Relaxed structures: Au9In4 with Zn on 4 of 36 Au sites and Al on 3 of 16 In sites

The cell and atoms relaxed within their starting symmetry. The learned potential PET-MAD chose the sites of any additives.

The crystal (Al3Au32In13Zn4), relaxed in r2SCAN:
52
Lattice="9.963 0.3974 0.0367 0.3984 10.1376 -0.2061 0.0349 -0.2097 9.8709" pbc="T T T"
In 7.221 7.499 0.188
Au 3.902 0.203 0.369
In 3.227 2.977 0.569
Au 9.627 6.184 0.578
Au 9.501 9.088 0.848
Au 5.405 5.306 0.858
Au 1.3 0.978 1.158
Zn 7.825 4.663 1.715
Au 2.149 5.285 1.663
Au 8.617 2.136 1.805
Au 5.816 2.527 1.802
Au 5.069 8.099 1.814
Au 2.175 8.163 1.848
In 7.209 10.066 2.235
Zn 0.475 9.961 3.041
In 3.268 0.255 3.129
In 0.914 3.035 3.059
In 9.735 7.254 3.141
Au 3.852 3.928 3.448
Al 3.561 6.62 3.429
Au 6.072 5.926 3.522
Al 6.331 3.399 4.194
Au 8.631 4.942 4.232
Au 5.77 9.276 4.486
Au 8.533 2.056 4.66
Au 8.699 9.339 4.726
Au 1.556 5.248 4.774
Au 1.8 8.156 4.792
Au 1.451 1.12 5.15
Au 4.354 1.829 5.171
In 7.288 7.115 5.738
Au 4.444 7.067 5.777
In 0.194 3.392 6.461
In 3.609 4.251 6.474
In 6.677 0.826 6.59
Zn 0.495 9.694 6.579
In 3.597 9.662 6.59
Au 7.258 3.6 6.669
In 0.991 6.754 7.18
Au 8.544 5.906 7.831
Au 8.511 8.796 7.815
Au 5.607 5.541 7.903
Au 4.265 1.92 8.005
Au 1.365 1.511 8.148
Au 5.503 8.389 8.18
Au 1.725 4.396 8.668
Au 1.879 8.844 8.822
Al 6.323 3.293 9.103
Zn 9.169 0.83 9.264
Au 8.904 3.452 9.262
Au 6.542 0.683 9.385
In 3.405 6.618 9.356
